Relaxed structures: P42/mnm TiO2(100) on P-4m2 AlGaAs2(001) [zincblende (100)]

7 cells of TiO2(100) on 6 of AlGaAs2(001), with [01-1] along [110]; the film is strained by +3.7% and −2.7% in the plane and −0.7% along its normal. The learned potential PET-MAD placed the film on the substrate, for up to three pairs of terminations. DFT then relaxed up to 6 Å on each side of the interface, with the rest of the substrate held and the rest of the film rigid, and the same atoms of each slab alone.

The interface (24 Al, 48 As, 24 Ga, 112 O and 56 Ti atoms), relaxed in r2SCAN+rVV10:
264
Lattice="3.9959 3.9959 0 -11.9877 11.9877 0 0 0 53.76" pbc="T T F"
Ga 0 0 6.64
Ga -3.996 3.996 6.64
Ga -7.992 7.992 6.64
As -0.003 2.283 6.689
As 0 5.709 6.692
As -3.998 6.279 6.689
As -3.996 9.705 6.692
As -7.994 10.274 6.689
As -7.992 13.701 6.692
Al 1.997 1.995 8.183
Al -1.999 5.991 8.183
Al 1.997 5.991 8.185
Al -5.995 9.987 8.183
Al -1.999 9.986 8.185
Al -5.995 13.982 8.185
As -2.003 3.994 9.621
As 2.004 3.992 9.621
As -5.999 7.989 9.621
As -1.992 7.988 9.621
As -9.995 11.985 9.621
As -5.988 11.984 9.621
Ga 0 0 11.034
Ga -3.996 3.996 11.034
Ga 0 3.996 11.034
Ga -7.992 7.992 11.034
Ga -3.996 7.992 11.034
Ga -7.992 11.988 11.034
As 0 1.998 12.455
As -3.996 5.994 12.455
As 0 5.994 12.455
As -7.992 9.99 12.455
As -3.996 9.99 12.455
As -7.992 13.986 12.455
Al -1.998 1.998 13.87
Al 1.998 1.998 13.87
Al -5.994 5.994 13.87
Al -1.998 5.994 13.87
Al -9.99 9.99 13.87
Al -5.994 9.99 13.87
As -1.998 3.996 15.285
As 1.998 3.996 15.285
As -5.994 7.992 15.285
As -1.998 7.992 15.285
As -9.99 11.988 15.285
As -5.994 11.988 15.285
Ga 0 0 16.706
Ga -3.996 3.996 16.706
Ga 0 3.996 16.706
Ga -7.992 7.992 16.706
Ga -3.996 7.992 16.706
Ga -7.992 11.988 16.706
As 0 1.998 18.127
As -3.996 5.994 18.127
As 0 5.994 18.127
As -7.992 9.99 18.127
As -3.996 9.99 18.127
As -7.992 13.986 18.127
Al -1.998 1.998 19.542
Al 1.998 1.998 19.542
Al -5.994 5.994 19.542
Al -1.998 5.994 19.542
Al -9.99 9.99 19.542
Al -5.994 9.99 19.542
As -1.998 3.996 20.957
As 1.998 3.996 20.957
As -5.994 7.992 20.957
As -1.998 7.992 20.957
As -9.99 11.988 20.957
As -5.994 11.988 20.957
Ga -0.018 3.841 22.314
Ga -3.997 4.019 22.325
Ga -3.98 8.185 22.338
Ga -7.981 8.047 22.435
Ga -7.982 11.971 22.449
Ga -8.001 15.916 22.397
As -0.036 5.89 23.564
As -3.989 6.143 23.59
As -0.082 1.916 23.83
As -7.898 9.986 23.937
As -3.873 10.081 23.93
As -8.049 13.974 23.884
Al -2.003 6.052 24.919
Al 1.792 5.75 25.105
Al 1.874 1.942 25.321
Al -5.72 6.223 25.253
Al -9.997 9.998 25.293
Al -5.832 10.047 25.442
As -2.704 3.982 26.106
As -1.299 8.011 26.288
As 1.658 3.962 26.811
As -10.318 11.968 26.794
As -5.744 12.068 26.822
As -5.408 8.023 27.009
Ga -0.672 3.992 27.343
Ga -8.041 11.955 27.352
Ga -3.117 8.223 27.907
O -1.252 4.3 29.098
O -0.917 1.474 29.215
O -2.776 9.694 29.16
O -8.419 14.442 29.237
O -2.291 7.111 29.277
O -7.499 8.815 29.285
O -7.914 11.655 29.254
Ti -6.568 7.474 30.057
Ti 3.77 4.007 30.166
Ti -1.369 5.783 30.303
Ti -7.082 10.286 30.317
Ti -0.685 2.856 30.387
Ti -7.618 13.2 30.374
Ti -1.835 8.654 30.492
O -5.68 9.091 30.932
O -5.109 6.341 30.953
O -0.504 7.385 30.971
O -6.224 12.007 31.022
O 0.633 1.728 31.079
O -0.014 4.621 31.137
O -10.813 10.891 31.05
O 2.513 3.712 31.505
O -2.65 5.382 31.504
O -3.755 11.076 31.464
O -2.047 2.554 31.552
O -3.157 8.25 31.637
O -8.315 9.992 31.606
O -8.883 12.825 31.607
Ti 1.861 2.047 32.528
Ti 1.28 4.879 32.501
Ti -3.902 6.626 32.528
Ti -4.458 9.487 32.46
Ti -9.611 11.156 32.544
Ti -4.983 12.297 32.475
Ti -3.258 3.737 32.552
O -4.504 4.969 33.315
O 0.698 3.289 33.402
O 0.123 6.162 33.4
O -5.051 7.843 33.361
O -5.614 10.691 33.353
O -10.726 12.432 33.406
O -6.174 13.538 33.378
O -1.882 4.15 33.817
O 2.697 5.294 33.836
O -2.477 6.964 33.838
O -7.587 8.697 33.833
O -3.037 9.843 33.834
O -8.712 14.431 33.829
O -8.167 11.559 33.857
Ti -0.736 2.897 34.776
Ti 3.831 4.038 34.776
Ti -1.306 5.751 34.776
Ti -6.444 7.464 34.776
Ti -1.877 8.605 34.776
Ti -7.015 10.318 34.776
Ti -7.586 13.172 34.776
O 0.419 1.671 35.696
O -0.152 4.526 35.696
O -5.289 6.238 35.696
O -0.722 7.38 35.696
O -5.86 9.092 35.696
O -6.431 11.947 35.696
O -7.002 14.801 35.696
O -2.151 2.53 36.133
O 2.415 3.672 36.133
O -2.722 5.384 36.133
O -3.293 8.238 36.133
O -8.431 9.951 36.133
O -3.864 11.093 36.133
O -9.002 12.805 36.133
Ti 1.833 2.041 37.053
Ti -3.305 3.754 37.053
Ti 1.262 4.895 37.053
Ti -3.876 6.608 37.053
Ti -4.447 9.462 37.053
Ti -9.584 11.175 37.053
Ti -5.018 12.316 37.053
O 0.678 3.27 37.974
O -4.459 4.982 37.974
O 0.108 6.124 37.974
O -5.03 7.836 37.974
O -5.601 10.691 37.974
O -10.739 12.403 37.974
O -6.172 13.545 37.974
O -1.887 4.124 38.408
O 2.68 5.265 38.408
O -2.458 6.978 38.408
O -7.595 8.691 38.408
O -3.029 9.832 38.408
O -8.166 11.545 38.408
O -8.737 14.399 38.408
Ti -0.736 2.897 39.331
Ti 3.831 4.038 39.331
Ti -1.306 5.751 39.331
Ti -6.444 7.464 39.331
Ti -1.877 8.605 39.331
Ti -7.015 10.318 39.331
Ti -7.586 13.172 39.331
O 0.419 1.671 40.251
O -0.152 4.526 40.251
O -5.289 6.238 40.251
O -0.722 7.38 40.251
O -5.86 9.092 40.251
O -6.431 11.947 40.251
O -7.002 14.801 40.251
O -2.151 2.53 40.688
O 2.415 3.672 40.688
O -2.722 5.384 40.688
O -3.293 8.238 40.688
O -8.431 9.951 40.688
O -3.864 11.093 40.688
O -9.002 12.805 40.688
Ti 1.833 2.041 41.608
Ti -3.305 3.754 41.608
Ti 1.262 4.895 41.608
Ti -3.876 6.608 41.608
Ti -4.447 9.462 41.608
Ti -9.584 11.175 41.608
Ti -5.018 12.316 41.608
O 0.729 3.297 42.536
O -4.409 5.009 42.536
O 0.158 6.151 42.536
O -4.98 7.864 42.536
O -5.551 10.718 42.536
O -10.688 12.43 42.536
O -6.122 13.572 42.536
O -1.273 1.291 42.986
O -1.844 4.145 42.986
O -2.415 7 42.986
O -7.553 8.712 42.986
O -2.986 9.854 42.986
O -8.123 11.566 42.986
O -8.694 14.421 42.986
Ti -0.766 2.877 43.908
Ti 3.801 4.018 43.908
Ti -1.337 5.731 43.908
Ti -6.474 7.443 43.908
Ti -1.908 8.585 43.908
Ti -7.045 10.298 43.908
Ti -7.616 13.152 43.908
O 0.522 1.692 44.801
O -0.049 4.547 44.801
O -5.186 6.259 44.801
O -0.62 7.401 44.801
O -5.757 9.113 44.801
O -6.328 11.967 44.801
O -6.899 14.822 44.801
O -1.936 2.604 45.326
O 2.63 3.746 45.326
O -2.507 5.458 45.326
O -3.078 8.313 45.326
O -8.216 10.025 45.326
O -3.649 11.167 45.326
O -8.787 12.879 45.326
Ti 1.752 2.005 46.125
Ti -3.385 3.718 46.125
Ti 1.181 4.859 46.125
Ti -3.956 6.572 46.125
Ti -4.527 9.426 46.125
Ti -9.665 11.139 46.125
Ti -5.098 12.28 46.125
O 1.004 3.363 47.132
O -4.134 5.075 47.132
O 0.433 6.217 47.132
O -4.705 7.93 47.132
O -5.275 10.784 47.132
O -10.413 12.496 47.132
O -5.846 13.638 47.132

The strained slab of P42/mnm TiO2(100) alone (112 O and 56 Ti atoms), relaxed in r2SCAN+rVV10:
168
Lattice="3.9959 3.9959 0 -11.9877 11.9877 0 0 0 32" pbc="T T F"
O -1.009 1.369 7.059
O -1.58 4.224 7.059
O -2.15 7.078 7.059
O -7.288 8.79 7.059
O -2.722 9.932 7.059
O -7.859 11.645 7.059
O -8.43 14.499 7.059
Ti -0.833 2.87 8.066
Ti 3.734 4.012 8.066
Ti -1.404 5.724 8.066
Ti -6.542 7.437 8.066
Ti -1.975 8.578 8.066
Ti -7.113 10.291 8.066
Ti -7.683 13.145 8.066
O 0.604 1.745 8.874
O 0.033 4.599 8.873
O -5.104 6.312 8.874
O -0.538 7.454 8.874
O -5.675 9.166 8.874
O -10.813 10.879 8.874
O -6.246 12.02 8.874
O -2.066 2.552 9.395
O 2.501 3.693 9.395
O -2.636 5.406 9.395
O -3.208 8.26 9.395
O -8.345 9.973 9.395
O -3.778 11.114 9.395
O -8.916 12.827 9.395
Ti 1.788 2.023 10.285
Ti -3.349 3.736 10.285
Ti 1.218 4.878 10.285
Ti -3.92 6.59 10.285
Ti -4.491 9.444 10.285
Ti -9.629 11.157 10.285
Ti -5.062 12.299 10.284
O 0.701 3.291 11.208
O -4.437 5.004 11.208
O 0.13 6.145 11.208
O -5.008 7.858 11.208
O -5.579 10.712 11.208
O -10.716 12.425 11.208
O -6.149 13.566 11.208
O -1.297 1.3 11.659
O -1.867 4.154 11.659
O -2.438 7.008 11.659
O -7.576 8.721 11.659
O -3.009 9.862 11.659
O -8.147 11.575 11.659
O -8.718 14.429 11.659
Ti -0.754 2.903 12.584
Ti 3.813 4.045 12.584
Ti -1.325 5.758 12.584
Ti -6.463 7.47 12.584
Ti -1.896 8.612 12.584
Ti -7.033 10.324 12.584
Ti -7.604 13.178 12.584
O 0.401 1.678 13.504
O -0.17 4.532 13.504
O -5.308 6.245 13.504
O -0.741 7.386 13.504
O -5.878 9.099 13.504
O -6.449 11.953 13.504
O -7.02 14.807 13.504
O -2.17 2.537 13.941
O 2.397 3.678 13.941
O -2.741 5.391 13.941
O -3.312 8.245 13.941
O -8.449 9.958 13.941
O -3.882 11.099 13.941
O -9.02 12.812 13.941
Ti 1.814 2.048 14.861
Ti -3.323 3.76 14.861
Ti 1.243 4.902 14.861
Ti -3.894 6.615 14.861
Ti -4.465 9.469 14.861
Ti -9.603 11.181 14.861
Ti -5.036 12.323 14.861
O 0.66 3.276 15.782
O -4.478 4.989 15.782
O 0.089 6.131 15.782
O -5.048 7.843 15.782
O -5.619 10.697 15.782
O -10.757 12.41 15.782
O -6.19 13.552 15.782
O -1.905 4.13 16.216
O 2.661 5.272 16.216
O -2.476 6.985 16.216
O -7.614 8.697 16.216
O -3.047 9.839 16.216
O -8.185 11.551 16.216
O -8.755 14.405 16.216
Ti -0.754 2.903 17.139
Ti 3.813 4.045 17.139
Ti -1.325 5.758 17.139
Ti -6.463 7.47 17.139
Ti -1.896 8.612 17.139
Ti -7.033 10.324 17.139
Ti -7.604 13.178 17.139
O 0.401 1.678 18.059
O -0.17 4.532 18.059
O -5.308 6.245 18.059
O -0.741 7.386 18.059
O -5.878 9.099 18.059
O -6.449 11.953 18.059
O -7.02 14.807 18.059
O -2.17 2.537 18.495
O 2.397 3.678 18.495
O -2.741 5.391 18.495
O -3.312 8.245 18.495
O -8.449 9.958 18.495
O -3.882 11.099 18.495
O -9.02 12.812 18.495
Ti 1.814 2.048 19.416
Ti -3.323 3.76 19.416
Ti 1.243 4.902 19.416
Ti -3.894 6.615 19.416
Ti -4.465 9.469 19.416
Ti -9.603 11.181 19.416
Ti -5.036 12.323 19.416
O 0.71 3.303 20.344
O -4.428 5.016 20.344
O 0.139 6.158 20.344
O -4.998 7.87 20.344
O -5.569 10.724 20.344
O -10.707 12.437 20.344
O -6.14 13.579 20.344
O -1.292 1.298 20.794
O -1.863 4.152 20.794
O -2.433 7.006 20.794
O -7.571 8.719 20.794
O -3.004 9.86 20.794
O -8.142 11.573 20.794
O -8.713 14.427 20.794
Ti -0.784 2.883 21.716
Ti 3.782 4.025 21.716
Ti -1.355 5.737 21.716
Ti -6.493 7.45 21.716
Ti -1.926 8.592 21.716
Ti -7.064 10.304 21.716
Ti -7.635 13.158 21.716
O 0.504 1.699 22.609
O -0.067 4.553 22.609
O -5.205 6.266 22.609
O -0.638 7.407 22.609
O -5.776 9.12 22.609
O -6.347 11.974 22.609
O -6.917 14.828 22.609
O -1.955 2.611 23.134
O 2.612 3.752 23.134
O -2.526 5.465 23.134
O -3.097 8.319 23.134
O -8.234 10.032 23.134
O -3.667 11.173 23.134
O -8.805 12.886 23.134
Ti 1.734 2.012 23.933
Ti -3.404 3.724 23.933
Ti 1.163 4.866 23.933
Ti -3.975 6.578 23.933
Ti -4.546 9.433 23.933
Ti -9.683 11.145 23.933
Ti -5.116 12.287 23.933
O 0.985 3.37 24.94
O -4.152 5.082 24.94
O 0.414 6.224 24.94
O -4.723 7.936 24.94
O -5.294 10.79 24.94
O -10.432 12.503 24.94
O -5.865 13.645 24.94
